Relaxed point defects in Zr4BN3 (Pm-3m)

Each is one defect in a periodic cell, named by the atoms that it adds and removes. Nearby atoms may have rearranged, and its site needn't be the most stable one. Unless it was free, the lattice is the bulk crystal's, which may come from another functional.

One N vacancy (B8N23Zr32), relaxed in r2SCAN:
63
Lattice="9.3137 0 0 0 9.3137 0 0 0 9.3137" pbc="T T T"
Zr 4.747 0 0
N 6.985 0 0
Zr 9.223 0 0
N 4.666 2.333 0
Zr 6.985 2.345 0
N 9.304 2.333 0
Zr 2.328 2.427 0
N 2.328 4.657 0
Zr 4.666 4.657 0
N 6.985 4.657 0
Zr 9.305 4.657 0
Zr 2.328 6.887 0
N 4.666 6.981 0
Zr 6.985 6.969 0
N 9.304 6.981 0
N 4.666 0 2.333
Zr 6.985 0 2.345
N 9.304 0 2.333
Zr 0.01 2.315 2.315
B 2.328 2.322 2.322
Zr 4.647 2.315 2.315
B 6.985 2.331 2.331
N 4.662 4.657 2.334
Zr 6.985 4.657 2.335
N 9.309 4.657 2.334
Zr 0.01 6.999 2.315
B 2.328 6.992 2.322
Zr 4.647 6.999 2.315
B 6.985 6.983 2.331
Zr 2.328 0 2.427
Zr 2.328 4.657 2.356
N 2.328 0 4.657
Zr 4.666 0 4.657
N 6.985 0 4.657
Zr 9.305 0 4.657
N 4.662 2.334 4.657
Zr 6.985 2.335 4.657
N 9.309 2.334 4.657
Zr 2.328 2.356 4.657
N 2.328 4.657 4.657
Zr 4.669 4.657 4.657
N 6.985 4.657 4.657
Zr 9.301 4.657 4.657
Zr 2.328 6.957 4.657
N 4.662 6.979 4.657
Zr 6.985 6.979 4.657
N 9.309 6.979 4.657
Zr 2.328 0 6.887
N 4.666 0 6.981
Zr 6.985 0 6.969
N 9.304 0 6.981
Zr 0.01 2.315 6.999
B 2.328 2.322 6.992
Zr 4.647 2.315 6.999
B 6.985 2.331 6.983
Zr 2.328 4.657 6.957
N 4.662 4.657 6.979
Zr 6.985 4.657 6.979
N 9.309 4.657 6.979
Zr 0.01 6.999 6.999
B 2.328 6.992 6.992
Zr 4.647 6.999 6.999
B 6.985 6.983 6.983
